Relaxed structures: I41md NbP(103) on P63/mmc Mg(0001)

5 cells of NbP(103) on 15 of Mg(0001), with [35-1] along [7-5-20]; the film is strained by +3.6% and −2.1% in the plane and +0.0% along its normal. The learned potential PET-MAD placed the film on the substrate, for up to three pairs of terminations. DFT then relaxed up to 6 Å on each side of the interface, with the rest of the substrate held and the rest of the film rigid, and the same atoms of each slab alone.

The interface (75 Mg, 50 Nb and 50 P atoms), relaxed in r2SCAN+rVV10:
175
Lattice="-3.1418 10.8834 0 -10.9962 -2.7208 0 0 0 38.4" pbc="T T F"
Mg -9.425 -1.814 7.658
Mg -10.996 0.907 7.658
Mg -7.854 0.907 7.658
Mg -4.712 0.907 7.658
Mg -1.571 0.907 7.658
Mg -12.567 3.628 7.658
Mg -9.425 3.628 7.658
Mg -6.283 3.628 7.658
Mg -3.142 3.628 7.658
Mg -10.996 6.349 7.658
Mg -7.854 6.349 7.658
Mg -4.713 6.349 7.658
Mg -9.425 9.07 7.658
Mg -6.283 9.07 7.658
Mg -3.142 9.07 7.658
Mg -10.995 -0.908 10.274
Mg -7.853 -0.908 10.274
Mg -4.711 -0.908 10.274
Mg -9.424 1.813 10.274
Mg -6.282 1.813 10.274
Mg -3.14 1.813 10.274
Mg -10.995 4.534 10.274
Mg -7.853 4.534 10.274
Mg -4.711 4.534 10.274
Mg -1.57 4.534 10.274
Mg -12.566 7.255 10.274
Mg -9.424 7.255 10.274
Mg -6.282 7.255 10.274
Mg -3.14 7.255 10.274
Mg -4.711 9.975 10.274
Mg -9.425 -1.814 12.872
Mg -10.996 0.907 12.872
Mg -7.854 0.907 12.872
Mg -4.713 0.907 12.872
Mg -1.571 0.907 12.872
Mg -12.567 3.628 12.872
Mg -9.425 3.628 12.872
Mg -6.283 3.628 12.872
Mg -3.142 3.628 12.872
Mg -10.996 6.349 12.872
Mg -7.854 6.349 12.872
Mg -4.713 6.349 12.872
Mg -9.425 9.07 12.872
Mg -6.283 9.069 12.872
Mg -3.142 9.069 12.872
Mg -11.017 -0.869 15.364
Mg -7.812 -0.883 15.407
Mg -3.116 1.747 15.384
Mg -7.846 4.453 15.445
Mg -4.742 4.487 15.361
Mg -1.609 4.55 15.37
Mg -12.601 7.291 15.392
Mg -9.488 7.26 15.37
Mg -6.349 7.254 15.386
Mg -3.099 7.267 15.433
Mg -4.669 -0.886 15.484
Mg -9.398 1.808 15.541
Mg -10.97 4.501 15.549
Mg -4.714 9.921 15.461
Mg -6.235 1.779 15.633
Mg -4.755 6.308 17.743
Mg -9.382 -1.655 17.798
Mg -3.201 3.474 17.769
Mg -8.018 6.254 17.79
Mg -1.438 0.765 17.941
Mg -11.189 0.998 17.918
Mg -9.269 8.976 17.904
Mg -11.204 6.443 17.973
Mg -3.136 9.11 18.008
Mg -12.629 3.617 18.132
Mg -6.269 9.01 18.135
Mg -6.358 3.54 18.249
Mg -7.858 0.886 18.259
Mg -4.425 0.877 18.437
Mg -9.613 3.888 18.466
P -7.533 -1.655 19.939
P -10.22 -0.099 19.939
P -2.104 4.372 19.879
P -7.718 7.62 19.893
P -4.979 5.902 20.151
P -2.849 -0.296 20.34
P -8.465 2.879 20.433
P -11.399 4.639 20.354
P -5.822 1.362 20.451
Nb -1.615 1.994 20.526
Nb -10.024 6.857 20.538
Nb -12.948 8.39 20.527
P -3.228 8.913 20.5
Nb -4.425 3.557 20.558
Nb -7.278 5.193 20.561
Nb -5.239 -1.054 21.018
Nb -10.857 2.186 21.017
Nb -8.071 0.518 21.149
Nb -2.722 6.539 21.072
Nb -5.534 8.173 21.077
P -0.391 0.786 22.379
P -3.217 2.398 22.393
P -6.047 4.033 22.419
P -8.874 5.661 22.401
P -11.685 7.304 22.384
Nb -2.735 -0.024 22.922
P -12.487 2.636 22.938
Nb -11.216 4.871 22.927
P -7.174 8.64 22.941
P -6.83 -0.645 22.975
P -9.704 1.012 22.973
Nb -5.561 1.605 22.959
Nb -8.39 3.236 22.954
P -4.333 6.996 22.981
Nb -3.041 9.236 22.963
Nb -9.201 -1.434 23.577
Nb -1.036 2.923 23.569
Nb -3.852 4.555 23.576
Nb -6.688 6.194 23.578
Nb -9.509 7.816 23.571
P -4.339 0.445 24.857
P -7.175 2.077 24.863
P -10.004 3.715 24.856
P -12.821 5.34 24.858
P -4.667 9.703 24.857
P -10.81 -0.958 25.463
Nb -6.689 -0.346 25.471
Nb -9.516 1.287 25.471
Nb -12.344 2.919 25.471
P -2.642 3.396 25.463
P -5.469 5.028 25.463
P -8.297 6.661 25.463
Nb -4.175 7.273 25.471
P -11.124 8.293 25.463
Nb -7.003 8.905 25.471
Nb -2.166 0.955 26.08
Nb -4.994 2.588 26.08
Nb -7.821 4.22 26.08
Nb -10.649 5.853 26.08
Nb -13.477 7.485 26.08
P -8.297 0.136 27.375
P -11.124 1.769 27.375
P -2.956 6.122 27.375
P -5.783 7.754 27.375
P -8.611 9.387 27.375
P -0.962 -0.223 27.928
P -3.789 1.409 27.928
P -6.617 3.042 27.928
P -9.444 4.674 27.928
P -12.272 6.307 27.928
Nb -10.65 -0.678 28.005
Nb -2.481 3.675 28.005
Nb -5.309 5.308 28.005
Nb -8.136 6.94 28.005
Nb -10.964 8.573 28.005
Nb -6.134 0.612 28.666
Nb -8.962 2.245 28.666
Nb -11.789 3.877 28.666
Nb -3.621 8.23 28.666
Nb -6.448 9.863 28.666
P -9.464 -1.89 29.985
P -1.296 2.463 29.985
P -4.123 4.096 29.985
P -6.951 5.728 29.985
P -9.779 7.361 29.985
Nb -0.786 0.08 30.294
Nb -3.613 1.713 30.294
Nb -6.441 3.345 30.294
Nb -9.269 4.978 30.294
Nb -12.096 6.61 30.294
Nb -7.196 -1.225 30.656
Nb -10.024 0.407 30.656
Nb -1.855 4.761 30.656
Nb -4.683 6.393 30.656
Nb -7.51 8.026 30.656
P -4.82 -0.378 30.753
P -7.648 1.255 30.753
P -10.475 2.887 30.753
P -2.307 7.241 30.753
P -5.134 8.873 30.753

The strained slab of I41md NbP(103) alone (50 Nb and 50 P atoms), relaxed in r2SCAN+rVV10:
100
Lattice="-3.1418 10.8834 0 -10.9962 -2.7208 0 0 0 24" pbc="T T F"
P -7.494 -1.752 6.585
P -10.322 -0.12 6.585
P -2.153 4.233 6.585
P -4.981 5.866 6.585
P -7.808 7.498 6.585
P -2.878 -0.287 7.096
P -5.706 1.346 7.096
P -8.533 2.978 7.096
P -11.361 4.611 7.096
P -3.192 8.964 7.096
Nb -1.602 1.923 7.285
Nb -4.429 3.555 7.285
Nb -7.257 5.188 7.285
Nb -10.084 6.82 7.285
Nb -12.912 8.453 7.285
Nb -5.236 -1.107 7.673
Nb -8.064 0.526 7.673
Nb -10.891 2.158 7.673
Nb -2.723 6.512 7.673
Nb -5.55 8.144 7.673
P -0.398 0.742 9.113
P -3.226 2.374 9.113
P -6.054 4.007 9.113
P -8.881 5.639 9.113
P -11.709 7.272 9.113
P -6.858 -0.651 9.588
Nb -2.752 -0.07 9.624
P -9.685 0.982 9.588
Nb -5.58 1.563 9.624
P -12.513 2.614 9.588
Nb -8.407 3.195 9.624
Nb -11.235 4.828 9.624
P -4.344 6.968 9.588
P -7.172 8.6 9.588
Nb -3.066 9.181 9.624
Nb -9.208 -1.458 10.235
Nb -1.04 2.896 10.235
Nb -3.867 4.528 10.235
Nb -6.695 6.161 10.235
Nb -9.523 7.793 10.235
P -4.363 0.405 11.533
P -7.191 2.038 11.533
P -10.018 3.67 11.533
P -12.846 5.303 11.533
P -4.678 9.656 11.533
P -10.822 -0.989 12.119
Nb -6.7 -0.377 12.127
Nb -9.528 1.256 12.127
Nb -12.356 2.888 12.127
P -2.653 3.364 12.119
P -5.481 4.997 12.119
P -8.308 6.629 12.119
Nb -4.187 7.242 12.127
P -11.136 8.262 12.119
Nb -7.015 8.874 12.127
Nb -2.178 0.924 12.736
Nb -5.006 2.557 12.736
Nb -7.833 4.189 12.736
Nb -10.661 5.822 12.736
Nb -13.488 7.454 12.736
P -8.308 0.105 14.032
P -11.136 1.737 14.032
P -2.967 6.091 14.032
P -5.795 7.723 14.032
P -8.623 9.356 14.032
P -3.801 1.378 14.584
P -6.628 3.011 14.584
P -9.456 4.643 14.584
P -12.283 6.276 14.584
P -4.115 10.629 14.584
Nb -10.661 -0.709 14.661
Nb -2.493 3.644 14.661
Nb -5.32 5.277 14.661
Nb -8.148 6.909 14.661
Nb -10.975 8.542 14.661
Nb -6.146 0.581 15.322
Nb -8.973 2.213 15.322
Nb -11.801 3.846 15.322
Nb -3.632 8.199 15.322
Nb -6.46 9.832 15.322
P -9.476 -1.921 16.641
P -1.307 2.432 16.641
P -4.135 4.065 16.641
P -6.963 5.697 16.641
P -9.79 7.33 16.641
Nb -0.797 0.049 16.951
Nb -3.625 1.681 16.951
Nb -6.453 3.314 16.951
Nb -9.28 4.946 16.951
Nb -12.108 6.579 16.951
Nb -7.208 -1.256 17.312
Nb -10.036 0.376 17.312
Nb -1.867 4.729 17.312
Nb -4.694 6.362 17.312
Nb -7.522 7.994 17.312
P -4.832 -0.409 17.41
P -7.659 1.224 17.41
P -10.487 2.856 17.41
P -2.318 7.209 17.41
P -5.146 8.842 17.41
